Relaxed point defects in ZrMgN2 (R-3m)

Each is one defect in a periodic cell, named by the atoms that it adds and removes. Nearby atoms may have rearranged, and its site needn't be the most stable one. Unless it was free, the lattice is the bulk crystal's, which may come from another functional.

One N vacancy (Mg25N49Zr25), relaxed in r2SCAN:
99
Lattice="-8.0344 -4.6386 5.1276 0 9.2773 5.1276 -8.0344 4.6386 -5.1276" pbc="T T T"
Mg -9.686 3.685 -2.591
Mg -6.382 3.685 -2.591
Mg -8.034 6.546 -2.591
N -12.852 1.857 -1.227
N -9.627 1.867 -1.223
N -6.441 1.867 -1.223
N -3.217 1.857 -1.227
N -11.231 4.645 -1.223
N -4.837 4.645 -1.223
N -9.638 7.404 -1.223
N -6.43 7.404 -1.223
N -8.034 10.202 -1.227
Zr 0 0 0
Zr -11.244 2.786 -0.001
Zr -4.825 2.786 -0.001
Zr -8.034 8.345 -0.001
Zr -8.034 2.707 0.063
Zr -9.708 5.605 0.063
Zr -6.361 5.605 0.063
N -14.463 0.927 1.225
N -11.245 0.925 1.223
N -8.034 0.937 1.229
N -4.823 0.925 1.223
N -1.606 0.927 1.225
N -12.856 3.715 1.223
N -9.63 3.717 1.212
N -6.438 3.717 1.212
N -3.213 3.715 1.223
N -11.24 6.49 1.229
N -8.034 6.481 1.212
N -4.828 6.49 1.229
N -9.645 9.276 1.223
N -6.424 9.276 1.223
N -8.034 12.062 1.225
Mg -11.248 -0.93 2.558
Mg -8.034 -0.941 2.564
Mg -4.82 -0.93 2.558
Mg -12.866 1.849 2.567
Mg -9.657 1.848 2.575
Mg -6.412 1.848 2.575
Mg -3.202 1.849 2.567
Mg -14.464 4.639 2.558
Mg -11.262 4.629 2.575
Mg -8.034 4.639 2.554
Mg -4.807 4.629 2.575
Mg -1.605 4.639 2.558
Mg -12.866 7.428 2.564
Mg -9.64 7.439 2.575
Mg -6.429 7.439 2.575
Mg -3.203 7.428 2.564
Mg -11.25 10.206 2.558
Mg -8.034 10.218 2.567
Mg -4.819 10.206 2.558
N -8.034 -2.782 3.897
N -9.645 0.002 3.896
N -6.424 0.002 3.896
N -11.245 2.785 3.896
N -8.034 2.781 3.898
N -4.823 2.785 3.896
N -12.855 5.562 3.896
N -9.643 5.567 3.898
N -6.426 5.567 3.898
N -3.213 5.562 3.896
N -14.461 8.349 3.897
N -8.034 8.346 3.896
N -1.608 8.349 3.897
N -11.245 8.352 3.896
N -4.824 8.352 3.896
Zr -9.644 -1.858 5.12
Zr -6.424 -1.858 5.12
Zr -11.226 0.925 5.121
Zr -8.034 0.93 5.128
Zr -4.842 0.925 5.121
Zr -12.847 3.731 5.121
Zr -9.637 3.714 5.121
Zr -6.432 3.714 5.121
Zr -3.222 3.731 5.121
Zr -14.466 6.493 5.12
Zr -11.246 6.493 5.128
Zr -8.034 6.489 5.121
Zr -4.823 6.493 5.128
Zr -1.603 6.493 5.12
Zr -12.856 9.281 5.12
Zr -9.655 9.26 5.121
Zr -6.414 9.26 5.121
Zr -3.213 9.281 5.12
N -8.034 -0.926 6.352
N -9.643 1.853 6.352
N -6.426 1.853 6.352
N -11.251 4.638 6.352
N -8.034 4.639 6.351
N -4.818 4.638 6.352
N -12.854 7.421 6.352
N -9.642 7.424 6.352
N -6.427 7.424 6.352
N -3.215 7.421 6.352
Mg -8.034 2.787 7.689
Mg -9.638 5.564 7.689
Mg -6.431 5.564 7.689
